Relaxed point defects in Al2SbP (I-42d)

Each is one defect in a periodic cell, named by the atoms that it adds and removes. Nearby atoms may have rearranged, and its site needn't be the most stable one. Unless it was free, the lattice is the bulk crystal's, which may come from another functional.

One interstitial Cu atom (Al24CuP12Sb12, atomic moments summing to 0.4 μB), relaxed in r2SCAN:
49
Lattice="2.9141 -8.7422 -5.7847 2.9141 8.7422 -5.7847 8.7422 -2.9141 5.7847" pbc="T T T"
Sb 5.823 -2.943 -8.703
P 8.727 -0.011 -8.697
Al 7.254 -1.241 -7.266
Al 4.362 1.228 -7.25
Al 4.378 -4.589 -7.207
P 5.818 -5.809 -5.76
Sb 2.921 -2.901 -5.783
Sb 8.723 -2.9 -5.803
P 5.81 -0.016 -5.82
P 11.652 -0.007 -5.788
Cu 8.798 -5.803 -5.445
Al 12.888 -4.387 -4.353
Al 7.058 1.451 -4.412
Al 4.584 4.367 -4.408
Al 4.58 -7.284 -4.345
Al 7.021 -4.326 -4.302
Al 10.417 -1.461 -4.345
Al 4.586 -1.429 -4.325
P 5.833 2.914 -3.015
Sb 2.908 -5.823 -2.895
P 5.813 -2.878 -2.867
P 11.655 -2.919 -2.92
Sb 8.728 0.009 -2.925
Sb 2.951 0.05 -2.855
Sb 8.726 5.807 -2.882
Sb 8.744 -5.827 -2.812
Al 1.467 -1.661 -1.471
Al 10.193 1.682 -1.476
Al 7.234 4.085 -1.476
Al 10.183 -9.995 -1.44
Al 7.258 -7.55 -1.441
Al 4.361 -4.139 -1.448
Al 10.228 -4.106 -1.424
Al 7.309 -1.669 -1.44
Al 4.448 1.774 -1.432
Sb 5.84 -5.823 -0.03
P 2.908 -2.899 -0.023
P 8.752 -2.899 0.011
Sb 5.842 -0.014 0.014
Sb 11.636 -0.007 -0.046
P 8.743 2.884 -0.005
Sb 11.652 5.817 -0.012
Al 9.972 -7.277 1.436
Al 7.507 -4.365 1.437
Al 4.141 -1.471 1.448
Al 9.999 -1.453 1.459
Al 7.562 1.406 1.488
P 8.745 -5.815 2.876
P 8.763 -0.03 2.934
